Relaxed structures from a DFT study of an O vacancy in amorphous In-Ga-Zn oxide (In:Ga:Zn = 1:3:2)

They can include metastable forms and reference structures, such as a clean host or a free molecule. Learned potentials proposed many of the starting structures, and made any amorphous part.

A periodic cell (Ga36In12O95Zn24, charge +2), relaxed in r2SCAN:
167
Lattice="12.7676 0 0 0 12.7676 0 0 0 12.7676" pbc="T T T"
O 8.932 6.619 0.009
O 3.704 4.322 0.097
O 11.34 0.268 0.403
Ga 9.062 3.703 0.388
O 5.647 6.365 0.441
Ga 7.246 7.345 0.371
In 12.307 4.36 0.533
O 7.278 9.293 0.766
Zn 9.444 0.161 1.037
O 4.049 8.656 1.007
O 6.665 0.753 1.086
Ga 8.952 10.063 1.078
Ga 12.551 1.396 1.193
O 9.017 2.024 1.31
Ga 2.341 9.348 1.272
Ga 11.993 9.335 1.304
O 6.547 3.787 1.425
O 0.801 8.31 1.414
O 10.217 8.724 1.394
O 11.928 6.037 1.738
O 2.364 6.09 1.715
Ga 5.496 12.296 1.691
Zn 2.535 12.498 1.704
Zn 5.63 9.471 1.859
Ga 7.277 2.212 1.96
O 2.389 2.858 2.023
O 11.895 2.911 2.048
In 9.8 6.587 2.015
Zn 4.331 6.882 1.959
O 9.383 4.476 2.108
O 7.607 6.905 2.245
O 0.821 0.452 2.37
O 9.069 11.36 2.429
O 2.388 10.706 2.499
Ga 0.728 6.641 2.576
O 4.168 0.251 2.739
Zn 6.455 5.194 2.683
Ga 2.893 4.369 2.912
O 11.986 10.279 2.869
O 5.968 11.031 2.92
Ga 10.494 3.396 3.152
O 4.431 5.364 3.265
O 5.43 8.193 3.311
Zn 1.899 1.773 3.618
In 0.81 11.44 3.714
O 7.071 2.062 3.781
O 1.365 5.088 3.803
Zn 10.449 11.324 3.806
Ga 7.162 7.606 3.914
Zn 7.612 10.991 3.894
O 9.752 7.214 4.022
Zn 11.22 8.518 4.038
O 0.109 7.589 4.069
O 10.059 1.888 4.173
O 2.908 7.842 4.394
Ga 4.046 12.199 4.434
O 3.524 2.934 4.535
O 11.215 4.45 4.52
O 6.803 5.871 4.522
Zn 5.285 2.04 4.573
O 2.256 0.043 4.692
Ga 4.41 8.899 4.705
O 7.649 9.175 4.743
Ga 8.407 1.382 4.822
O 11.932 12.242 4.778
Ga 0.227 4.196 4.914
O 0.575 2.364 5.028
Zn 4.066 6.258 4.978
O 8.631 12.263 4.97
Ga 1.337 8.249 5.241
O 10.62 9.91 5.239
O 3.862 10.522 5.246
Zn 9.877 5.709 5.301
O 5.364 0.264 5.432
In 11.581 1.332 5.566
O 1.079 10.114 5.558
O 5.171 7.712 5.895
O 8.653 4.31 5.963
Ga 6.916 4.804 6
O 5.694 3.355 6.208
In 9.102 8.868 6.187
Ga 3.748 3.491 6.316
Zn 2.101 0.971 6.503
O 3.329 5.279 6.489
In 11.945 10.992 6.585
O 8.366 1.564 6.676
O 0.397 4.723 6.735
Ga 2.454 10.881 6.668
O 9.807 7.067 6.761
O 1.222 7.518 6.915
Ga 8.778 12.269 6.866
O 3.375 12.368 7.134
O 10.584 12.597 7.178
O 11.323 2.338 7.338
Ga 1.785 5.836 7.335
Ga 5.21 12.386 7.291
Zn 9.341 3.219 7.422
O 0.815 12.245 7.39
Zn 6.659 2.109 7.527
O 2.862 2.454 7.524
O 6.41 5.712 7.557
Ga 5.724 7.434 7.575
O 8.908 10.382 7.622
O 7.102 12.12 7.588
Ga 12.141 3.843 7.965
O 11.792 9.518 8.013
O 5.227 10.514 8.031
O 2.391 9.865 8.229
O 7.136 8.466 8.263
O 10.457 4.587 8.364
Zn 0.748 8.747 8.397
Ga 7.073 10.413 8.368
O 5.369 1.105 8.451
In 10.094 6.607 8.688
Zn 10.926 0.886 8.839
O 4.388 7.654 8.797
O 7.573 3.29 8.872
Ga 4.029 9.474 8.987
Zn 10.304 10.004 9.101
Ga 6.885 4.986 9.22
O 1.873 5.719 9.153
Ga 1.174 12.267 9.205
In 3.765 1.777 9.477
O 12.608 3.725 9.735
O 8.225 6.151 9.724
Zn 3.747 6.053 9.805
O 9.952 2.169 9.936
O 2.849 12.614 9.863
O 12.663 0.764 9.982
Ga 7.748 7.959 9.965
O 9.584 8.374 10.012
O 10.219 11.806 9.986
O 5.37 4.999 10.233
O 0.751 8.083 10.247
O 7.47 10.532 10.212
Zn 10.717 3.976 10.329
O 11.443 6.253 10.316
O 0.396 10.986 10.26
Ga 8.21 2.355 10.396
Ga 0.571 6.228 10.402
O 2.374 2.693 10.635
Ga 0.605 2.354 10.666
O 4.393 9.8 10.78
Ga 8.575 11.866 10.836
O 7.631 0.665 10.857
Ga 0.713 9.509 11.332
O 6.599 8.077 11.379
O 4.901 2.187 11.511
O 3.135 6.896 11.45
Zn 10.181 7.061 11.498
In 11.701 11.935 11.486
In 3.408 11.534 11.562
Zn 6.259 10.107 11.697
O 7.787 3.55 11.773
Zn 4.598 7.98 11.88
Zn 6.053 0.773 11.973
O 0.857 5.379 12.021
In 5.692 4.249 12.223
O 10.558 4.16 12.218
O 11.972 9.953 12.345
O 2.059 10.15 12.394
O 9.113 11.406 12.547
O 0.49 2.466 12.552
O 2.773 0.349 12.742
In 2.945 2.407 12.696
Ga 2.552 5.712 12.671
O 5.315 11.624 12.655

A periodic cell (Ga36In12O95Zn24, charge +2), relaxed in HSE06:
167
Lattice="12.7676 0 0 0 12.7676 0 0 0 12.7676" pbc="T T T"
O 8.945 6.657 0.012
O 3.69 4.326 0.094
O 11.367 0.274 0.399
Ga 9.065 3.681 0.383
Ga 7.249 7.347 0.372
In 12.285 4.367 0.506
O 5.66 6.356 0.451
O 7.289 9.285 0.766
Zn 9.472 0.157 1.048
O 4.043 8.661 1.011
O 6.624 0.771 1.101
Ga 8.953 10.065 1.091
Ga 12.568 1.411 1.197
O 8.999 2.014 1.307
Ga 2.334 9.357 1.271
Ga 11.994 9.359 1.314
O 6.536 3.779 1.422
O 0.794 8.323 1.412
O 10.227 8.741 1.416
O 11.913 6.042 1.704
O 2.332 6.093 1.671
Ga 5.493 12.287 1.701
Zn 2.531 12.516 1.724
Zn 4.344 6.896 1.948
Zn 5.643 9.461 1.862
Ga 7.267 2.213 1.967
O 2.421 2.862 2.018
O 11.88 2.926 2.019
In 9.792 6.587 2.009
O 9.389 4.474 2.086
O 7.606 6.901 2.251
O 0.83 0.482 2.388
O 9.083 11.356 2.44
O 2.353 10.711 2.489
Ga 0.695 6.657 2.553
Zn 6.438 5.194 2.669
O 4.167 0.209 2.763
Ga 2.837 4.455 2.771
O 12 10.305 2.871
O 6 11.021 2.901
Ga 10.497 3.406 3.141
O 4.39 5.362 3.239
O 5.427 8.19 3.317
Zn 1.956 1.805 3.654
In 0.811 11.461 3.722
O 7.083 2.05 3.786
O 1.338 5.099 3.752
Zn 10.464 11.319 3.816
Ga 7.149 7.589 3.919
Zn 7.622 10.978 3.904
O 9.764 7.199 4.008
Zn 11.211 8.515 4.04
O 0.11 7.606 4.052
O 10.064 1.903 4.174
O 2.9 7.836 4.404
O 11.213 4.462 4.502
O 6.775 5.856 4.52
Ga 4.038 12.192 4.467
Zn 5.311 2.011 4.611
O 3.541 2.825 4.611
O 2.252 0.027 4.712
Ga 4.403 8.88 4.714
O 7.664 9.146 4.746
Ga 8.42 1.375 4.821
O 11.939 12.253 4.797
Ga 0.223 4.212 4.89
O 0.559 2.39 4.999
Zn 4.041 6.237 4.97
O 8.636 12.261 4.979
Ga 1.329 8.256 5.235
O 10.633 9.909 5.247
O 3.856 10.502 5.242
Zn 9.881 5.716 5.308
O 5.384 0.222 5.449
In 11.595 1.351 5.541
O 1.077 10.116 5.56
O 5.163 7.696 5.896
O 8.646 4.337 5.985
Ga 6.908 4.806 6.008
O 5.699 3.357 6.233
In 9.115 8.874 6.184
Ga 3.748 3.464 6.338
Zn 2.132 0.954 6.529
O 3.307 5.251 6.479
In 11.951 11.01 6.59
O 8.365 1.565 6.669
O 0.391 4.723 6.717
Ga 2.453 10.871 6.668
O 9.822 7.089 6.77
O 1.211 7.513 6.902
Ga 8.782 12.271 6.87
O 3.393 12.342 7.133
O 10.581 12.589 7.193
O 11.331 2.334 7.314
Ga 1.773 5.832 7.322
Ga 5.225 12.372 7.305
Zn 9.34 3.212 7.416
O 0.829 12.24 7.408
Zn 6.659 2.104 7.54
O 2.867 2.442 7.563
O 6.403 5.716 7.563
Ga 5.725 7.438 7.572
O 8.905 10.37 7.615
O 7.122 12.123 7.614
Ga 12.141 3.837 7.947
O 11.81 9.557 8.021
O 5.247 10.513 8.039
O 2.405 9.853 8.223
O 10.465 4.584 8.349
O 7.125 8.467 8.277
Zn 0.752 8.748 8.391
Ga 7.088 10.414 8.38
O 5.365 1.094 8.459
In 10.063 6.584 8.684
Zn 10.94 0.891 8.833
O 4.393 7.664 8.793
O 7.556 3.289 8.885
Ga 4.039 9.481 8.986
O 1.855 5.734 9.139
Zn 10.301 10.003 9.096
Ga 6.869 4.982 9.222
Ga 1.179 12.268 9.218
In 3.767 1.761 9.486
O 12.609 3.701 9.712
O 8.209 6.149 9.717
Zn 3.744 6.061 9.788
O 9.934 2.171 9.905
O 2.852 12.607 9.88
O 12.67 0.765 9.987
Ga 7.737 7.952 9.968
O 9.572 8.362 9.996
O 10.226 11.794 10.016
O 5.367 4.999 10.245
O 7.483 10.54 10.22
Zn 10.723 3.959 10.312
O 11.431 6.254 10.295
O 0.732 8.092 10.251
O 0.408 11.001 10.285
Ga 8.203 2.356 10.397
Ga 0.553 6.241 10.385
O 2.38 2.67 10.644
Ga 0.612 2.355 10.667
O 4.396 9.814 10.777
O 7.641 0.667 10.873
Ga 8.583 11.87 10.853
Ga 0.712 9.516 11.337
O 3.143 6.896 11.437
O 6.597 8.08 11.384
O 4.9 2.195 11.519
Zn 10.183 7.086 11.483
In 11.711 11.941 11.49
In 3.411 11.536 11.576
Zn 6.265 10.116 11.692
O 7.783 3.543 11.778
Zn 4.582 8.006 11.874
Zn 6.059 0.783 11.987
O 0.841 5.384 11.998
O 10.55 4.142 12.201
In 5.683 4.245 12.227
O 11.984 9.968 12.356
O 2.074 10.137 12.384
O 0.49 2.479 12.549
Ga 2.538 5.707 12.628
O 9.103 11.41 12.564
In 2.959 2.401 12.691
O 5.31 11.622 12.662
O 2.796 0.35 12.757

A periodic cell (Ga36In12O95Zn24, charge +2), relaxed in r2SCAN:
167
Lattice="12.7676 0 0 0 12.7676 0 0 0 12.7676" pbc="T T T"
O 3.709 4.325 0.108
O 8.84 6.52 0.079
O 11.326 0.287 0.386
Ga 8.99 3.797 0.405
Ga 7.208 7.364 0.397
In 12.286 4.374 0.524
O 5.619 6.378 0.466
O 7.259 9.312 0.77
Zn 9.432 0.194 1.012
O 4.034 8.677 1
O 6.646 0.787 1.083
Ga 8.938 10.082 1.07
Ga 12.536 1.405 1.183
O 9.013 2.069 1.266
Ga 11.966 9.337 1.291
Ga 2.319 9.359 1.257
O 6.644 3.842 1.391
O 0.781 8.319 1.401
O 10.189 8.736 1.401
O 11.914 6.046 1.737
O 2.36 6.11 1.718
Ga 5.489 12.317 1.686
Zn 2.521 12.502 1.694
Zn 5.605 9.496 1.862
Ga 7.288 2.231 1.956
O 2.389 2.86 2.024
O 11.878 2.926 2.03
Zn 4.3 6.903 1.968
O 9.392 4.505 2.133
In 9.779 6.623 2.053
O 7.582 6.951 2.285
O 0.806 0.46 2.36
O 9.06 11.387 2.416
O 2.372 10.713 2.49
Ga 0.72 6.648 2.568
O 4.152 0.263 2.729
Zn 6.449 5.225 2.676
Ga 2.899 4.359 2.936
O 11.975 10.279 2.864
O 5.958 11.055 2.918
Ga 10.496 3.413 3.157
O 4.432 5.369 3.26
O 5.385 8.222 3.317
Zn 1.884 1.771 3.608
In 0.801 11.442 3.709
O 7.067 2.084 3.772
O 1.364 5.085 3.798
Zn 10.44 11.344 3.792
Ga 7.091 7.633 3.947
Zn 7.608 11.005 3.883
O 9.79 7.24 4.047
Zn 11.245 8.554 4.027
O 0.12 7.595 4.067
O 10.054 1.895 4.16
O 2.91 7.836 4.439
Ga 4.042 12.215 4.428
O 3.524 2.957 4.536
O 11.225 4.446 4.536
O 6.762 5.886 4.537
Zn 5.287 2.059 4.583
O 2.249 0.052 4.685
Ga 4.392 8.915 4.736
O 7.637 9.195 4.741
Ga 8.401 1.4 4.818
O 11.927 12.256 4.766
Ga 0.238 4.198 4.92
O 0.577 2.363 5.035
Zn 4.099 6.264 4.983
O 8.62 12.281 4.961
O 10.615 9.934 5.228
O 3.849 10.544 5.25
Zn 9.894 5.721 5.303
Ga 1.33 8.251 5.258
O 5.359 0.281 5.427
In 11.569 1.342 5.563
O 1.072 10.12 5.553
O 8.652 4.315 5.922
O 5.211 7.732 5.898
Ga 6.921 4.821 6.011
O 5.695 3.372 6.218
In 9.11 8.867 6.162
Ga 3.751 3.509 6.323
Zn 2.095 0.993 6.492
O 3.343 5.299 6.498
In 11.936 11.003 6.576
O 8.361 1.58 6.67
O 0.413 4.728 6.737
Ga 2.439 10.909 6.667
O 9.787 7.065 6.76
O 1.206 7.523 6.932
Ga 8.767 12.269 6.855
O 3.372 12.392 7.133
O 10.576 12.61 7.165
O 11.307 2.352 7.335
Ga 1.794 5.848 7.344
Ga 5.208 12.397 7.29
Zn 9.34 3.249 7.392
O 0.814 12.25 7.379
Zn 6.663 2.121 7.534
O 2.858 2.47 7.523
O 6.461 5.729 7.583
Ga 5.736 7.439 7.591
O 8.893 10.388 7.591
O 7.098 12.134 7.597
Ga 12.133 3.861 7.954
O 11.784 9.524 7.994
O 5.225 10.52 8.018
O 2.386 9.886 8.226
O 7.128 8.465 8.3
O 10.45 4.611 8.354
Zn 0.741 8.771 8.402
Ga 7.072 10.411 8.363
O 5.367 1.119 8.45
In 10.136 6.669 8.689
Zn 10.92 0.887 8.83
O 4.364 7.659 8.775
O 7.602 3.3 8.865
Ga 4.026 9.482 8.976
Zn 10.291 10.005 9.092
O 1.884 5.715 9.16
Ga 1.173 12.26 9.196
Ga 6.936 5.003 9.251
In 3.758 1.782 9.471
O 12.606 3.701 9.719
Zn 3.76 6.06 9.802
O 8.287 6.142 9.804
O 9.601 8.384 9.948
O 2.844 12.618 9.86
O 12.663 0.759 9.972
O 9.964 2.139 9.99
Ga 7.795 7.977 9.995
O 10.209 11.819 9.968
O 5.395 5.022 10.231
O 0.762 8.095 10.246
O 7.463 10.542 10.209
O 0.378 10.982 10.239
Zn 10.726 3.919 10.299
O 11.476 6.224 10.284
Ga 8.209 2.358 10.396
Ga 0.596 6.246 10.412
O 2.374 2.695 10.642
Ga 0.61 2.344 10.659
O 7.618 0.673 10.847
O 4.396 9.805 10.772
Ga 8.568 11.876 10.823
Ga 0.688 9.521 11.332
O 6.606 8.076 11.387
O 4.898 2.202 11.512
Zn 10.096 6.483 11.529
O 3.139 6.889 11.45
In 11.691 11.953 11.469
In 3.406 11.538 11.557
O 7.78 3.588 11.735
Zn 6.261 10.11 11.696
Zn 4.584 8.001 11.876
Zn 6.044 0.779 11.964
O 0.859 5.382 12.027
In 5.689 4.269 12.215
O 10.494 4.334 12.187
O 11.976 10.004 12.358
O 2.053 10.155 12.377
O 0.452 2.485 12.538
O 9.091 11.428 12.54
O 5.311 11.641 12.649
O 2.754 0.356 12.731
In 2.952 2.411 12.698
Ga 2.554 5.714 12.681

A periodic cell (Ga36In12O95Zn24, charge +2), relaxed in HSE06:
167
Lattice="12.7676 0 0 0 12.7676 0 0 0 12.7676" pbc="T T T"
O 8.942 6.665 0.011
O 3.689 4.335 0.091
O 11.36 0.281 0.398
Ga 9.062 3.688 0.381
O 5.647 6.38 0.438
Ga 7.248 7.358 0.371
In 12.284 4.373 0.506
O 7.286 9.293 0.769
Zn 9.466 0.164 1.046
O 4.037 8.671 1.014
O 6.612 0.787 1.101
Ga 8.95 10.072 1.089
Ga 12.56 1.418 1.194
O 8.991 2.021 1.304
Ga 2.33 9.367 1.271
Ga 11.99 9.365 1.313
O 6.532 3.795 1.42
O 0.791 8.331 1.413
O 10.223 8.747 1.42
O 11.91 6.049 1.704
O 2.33 6.1 1.673
Ga 5.486 12.297 1.698
Zn 2.524 12.524 1.72
Zn 5.639 9.471 1.86
Ga 7.26 2.226 1.965
O 2.416 2.873 2.018
O 11.875 2.933 2.019
In 9.788 6.593 2.006
Zn 4.338 6.908 1.951
O 9.384 4.48 2.085
O 7.597 6.904 2.248
O 0.824 0.489 2.384
O 9.079 11.366 2.436
O 2.349 10.721 2.49
Ga 0.691 6.666 2.552
Zn 6.434 5.2 2.678
O 4.159 0.217 2.762
Ga 2.835 4.462 2.778
O 11.996 10.314 2.868
O 5.996 11.032 2.898
Ga 10.494 3.416 3.142
O 4.389 5.373 3.241
O 5.424 8.201 3.318
Zn 1.946 1.814 3.65
In 0.806 11.469 3.72
O 7.077 2.066 3.785
O 1.335 5.108 3.755
Zn 10.46 11.328 3.813
Ga 7.148 7.6 3.916
Zn 7.618 10.99 3.9
O 9.753 7.207 4.004
Zn 11.203 8.522 4.036
O 0.103 7.614 4.051
O 10.059 1.912 4.172
O 2.895 7.846 4.401
O 11.208 4.473 4.502
O 6.775 5.867 4.522
Ga 4.03 12.201 4.464
Zn 5.303 2.021 4.61
O 3.536 2.843 4.607
O 2.245 0.041 4.71
Ga 4.398 8.891 4.713
O 7.661 9.158 4.743
Ga 8.414 1.389 4.821
O 11.934 12.262 4.795
Ga 0.218 4.22 4.89
O 0.551 2.399 4.996
Zn 4.034 6.25 4.971
O 8.629 12.275 4.977
Ga 1.323 8.264 5.233
O 10.625 9.917 5.243
O 3.849 10.513 5.242
Zn 9.874 5.726 5.307
O 5.375 0.233 5.446
In 11.588 1.359 5.541
O 1.072 10.125 5.558
O 5.158 7.706 5.895
O 8.642 4.345 5.986
Ga 6.904 4.816 6.009
O 5.694 3.368 6.232
In 9.108 8.886 6.184
Ga 3.744 3.476 6.337
Zn 2.129 0.963 6.526
O 3.302 5.262 6.479
In 11.945 11.016 6.587
O 8.361 1.576 6.669
O 0.387 4.73 6.717
Ga 2.445 10.881 6.671
O 9.816 7.1 6.767
O 1.205 7.522 6.9
Ga 8.777 12.283 6.867
O 3.387 12.352 7.133
O 10.577 12.598 7.189
O 11.327 2.342 7.314
Ga 1.767 5.842 7.322
Ga 5.219 12.381 7.302
Zn 9.337 3.223 7.42
O 0.827 12.241 7.406
Zn 6.653 2.115 7.539
O 2.862 2.451 7.56
O 6.399 5.727 7.562
Ga 5.721 7.449 7.571
O 8.9 10.383 7.613
O 7.115 12.133 7.609
Ga 12.138 3.844 7.947
O 11.803 9.563 8.017
O 5.241 10.523 8.04
O 2.4 9.86 8.224
O 10.464 4.597 8.346
O 7.122 8.478 8.273
Zn 0.747 8.757 8.389
Ga 7.082 10.425 8.378
O 5.358 1.104 8.454
In 10.066 6.598 8.681
Zn 10.935 0.898 8.834
O 4.39 7.672 8.792
O 7.549 3.3 8.884
Ga 4.035 9.489 8.988
O 1.851 5.742 9.139
Zn 10.297 10.015 9.094
Ga 6.867 4.995 9.221
Ga 1.173 12.274 9.217
In 3.761 1.766 9.485
O 12.604 3.708 9.712
O 8.21 6.159 9.714
Zn 3.738 6.074 9.788
O 9.925 2.185 9.897
O 2.846 12.613 9.879
O 12.665 0.772 9.985
Ga 7.737 7.962 9.963
O 9.571 8.373 9.993
O 10.221 11.807 10.013
O 5.367 5.016 10.246
O 0.727 8.101 10.249
O 7.478 10.552 10.216
Zn 10.718 3.97 10.309
O 11.428 6.263 10.294
O 0.4 11.008 10.284
Ga 8.197 2.366 10.396
Ga 0.55 6.25 10.386
O 2.376 2.678 10.643
Ga 0.607 2.361 10.666
O 4.39 9.819 10.779
O 7.637 0.677 10.876
Ga 8.578 11.879 10.852
Ga 0.708 9.524 11.336
O 3.135 6.907 11.437
O 6.6 8.092 11.38
O 4.898 2.206 11.512
Zn 10.18 7.095 11.482
In 11.703 11.944 11.491
In 3.407 11.541 11.575
Zn 6.254 10.123 11.684
O 7.78 3.554 11.777
Zn 4.593 7.99 11.884
Zn 6.052 0.791 11.985
O 0.838 5.391 11.998
O 10.548 4.148 12.2
In 5.68 4.255 12.223
O 11.976 9.972 12.353
O 2.064 10.151 12.386
O 0.487 2.485 12.549
Ga 2.534 5.716 12.63
O 9.104 11.415 12.56
In 2.957 2.411 12.69
O 5.309 11.63 12.66
O 2.804 0.361 12.756

A periodic cell (Ga36In12O95Zn24, charge +2), relaxed in r2SCAN:
167
Lattice="12.7676 0 0 0 12.7676 0 0 0 12.7676" pbc="T T T"
O 3.712 4.308 0.129
Ga 8.818 4.412 0.232
O 11.378 0.248 0.379
Ga 7.202 7.326 0.42
In 12.222 4.364 0.525
O 5.724 6.225 0.7
O 7.278 9.296 0.697
O 10.23 8.569 0.956
O 4.069 8.675 0.982
Ga 8.967 10.023 0.997
Zn 9.53 0.129 1.135
O 6.704 0.874 1.075
Ga 12.568 1.399 1.159
Ga 11.997 9.293 1.222
Ga 2.343 9.354 1.242
O 6.889 3.871 1.293
O 0.813 8.311 1.36
O 2.388 6.146 1.714
O 11.939 6.092 1.705
Ga 5.585 12.367 1.695
Zn 2.563 12.499 1.709
O 9.248 1.906 1.757
Zn 5.638 9.502 1.836
Ga 7.474 2.264 1.968
O 2.417 2.81 2.041
Zn 4.267 6.9 1.995
O 11.972 2.905 2.06
O 9.431 4.537 2.05
In 9.864 6.594 2.163
O 0.808 0.411 2.342
O 7.757 7.092 2.277
O 9.119 11.179 2.442
O 2.361 10.696 2.48
Zn 6.405 5.253 2.554
Ga 0.758 6.619 2.56
O 4.197 0.237 2.722
O 11.917 10.171 2.829
O 6.045 11.051 2.869
Ga 10.385 3.202 2.982
Ga 2.924 4.263 3.031
O 4.425 5.335 3.289
O 5.427 8.222 3.291
Zn 1.817 1.731 3.59
In 0.777 11.404 3.678
O 7.08 2.105 3.779
O 1.351 5.037 3.775
Ga 7.121 7.621 3.942
Zn 7.646 10.92 3.896
Zn 10.429 11.308 3.865
O 9.88 7.268 4.133
O 0.19 7.571 4.058
Zn 11.344 8.557 4.087
O 10.083 1.883 4.297
O 11.159 4.402 4.393
O 6.82 5.85 4.438
O 2.954 7.84 4.414
Ga 4.048 12.228 4.431
O 3.521 2.946 4.542
Zn 5.306 2.068 4.567
O 2.247 0.029 4.663
Ga 4.438 8.914 4.717
Ga 8.406 1.37 4.812
O 7.657 9.15 4.805
O 11.941 12.215 4.77
Ga 0.146 4.166 4.851
Zn 4.088 6.256 4.993
O 8.641 12.236 4.952
O 0.586 2.343 5.055
O 3.873 10.539 5.225
Ga 1.383 8.245 5.251
O 10.661 9.904 5.291
O 5.375 0.286 5.42
Zn 9.961 5.671 5.35
O 1.08 10.109 5.537
In 11.594 1.308 5.609
O 5.238 7.713 5.873
O 8.657 4.339 5.992
Ga 6.924 4.826 5.959
O 5.694 3.378 6.192
In 9.161 8.804 6.196
Ga 3.759 3.518 6.323
Zn 2.1 1.017 6.458
O 3.307 5.297 6.497
Ga 2.445 10.921 6.63
In 11.957 10.986 6.622
O 8.361 1.545 6.668
O 0.343 4.73 6.694
O 9.842 7.029 6.869
O 1.218 7.524 6.918
Ga 8.779 12.259 6.856
O 3.377 12.402 7.096
O 10.59 12.594 7.174
Ga 1.735 5.821 7.325
Ga 5.218 12.4 7.278
O 11.308 2.364 7.358
Zn 9.332 3.232 7.434
O 0.82 12.269 7.361
Zn 6.667 2.11 7.496
O 2.865 2.477 7.517
O 6.392 5.719 7.525
Ga 5.72 7.442 7.585
O 8.905 10.349 7.622
O 7.113 12.118 7.594
Ga 12.114 3.881 7.974
O 5.234 10.527 7.985
O 11.786 9.532 8.077
O 2.38 9.899 8.192
O 7.092 8.473 8.343
O 5.375 1.121 8.433
O 10.446 4.617 8.431
Zn 0.754 8.745 8.398
Ga 7.078 10.415 8.381
Zn 10.923 0.899 8.827
O 7.581 3.295 8.824
In 10.069 6.626 8.839
O 4.346 7.679 8.769
Ga 4.022 9.509 8.932
Zn 10.257 9.989 9.131
Ga 6.857 4.972 9.191
O 1.816 5.735 9.151
Ga 1.213 12.309 9.17
In 3.781 1.82 9.46
O 12.598 3.784 9.749
O 8.159 6.154 9.73
Zn 3.704 6.061 9.772
O 2.883 12.653 9.835
O 12.688 0.801 9.943
O 9.957 2.168 9.923
Ga 7.674 7.928 10.036
O 10.221 11.812 9.995
O 5.316 4.979 10.176
O 0.816 8.091 10.248
O 9.499 8.415 10.163
O 7.459 10.581 10.232
O 0.457 11.029 10.235
Ga 8.224 2.395 10.373
Zn 10.7 3.971 10.362
Ga 0.527 6.241 10.439
O 11.4 6.377 10.488
Ga 0.613 2.398 10.643
O 2.383 2.727 10.622
O 4.418 9.875 10.723
O 7.646 0.714 10.859
Ga 8.582 11.911 10.853
Ga 0.758 9.545 11.293
O 6.495 8.013 11.439
In 11.753 11.984 11.435
O 4.887 2.192 11.507
O 3.19 6.851 11.47
In 3.435 11.595 11.547
O 7.733 3.688 11.62
Zn 6.291 10.131 11.725
Zn 10.224 7.359 11.757
Zn 4.449 8.172 11.801
Zn 6.076 0.809 11.971
O 0.853 5.371 12.047
O 10.479 4.133 12.224
In 5.655 4.226 12.165
O 12.028 10.007 12.303
O 2.134 10.137 12.345
O 0.49 2.485 12.526
O 9.081 11.459 12.579
O 2.72 0.357 12.734
In 2.914 2.412 12.694
Ga 2.549 5.699 12.694
O 8.807 6.373 12.75
O 5.343 11.681 12.659
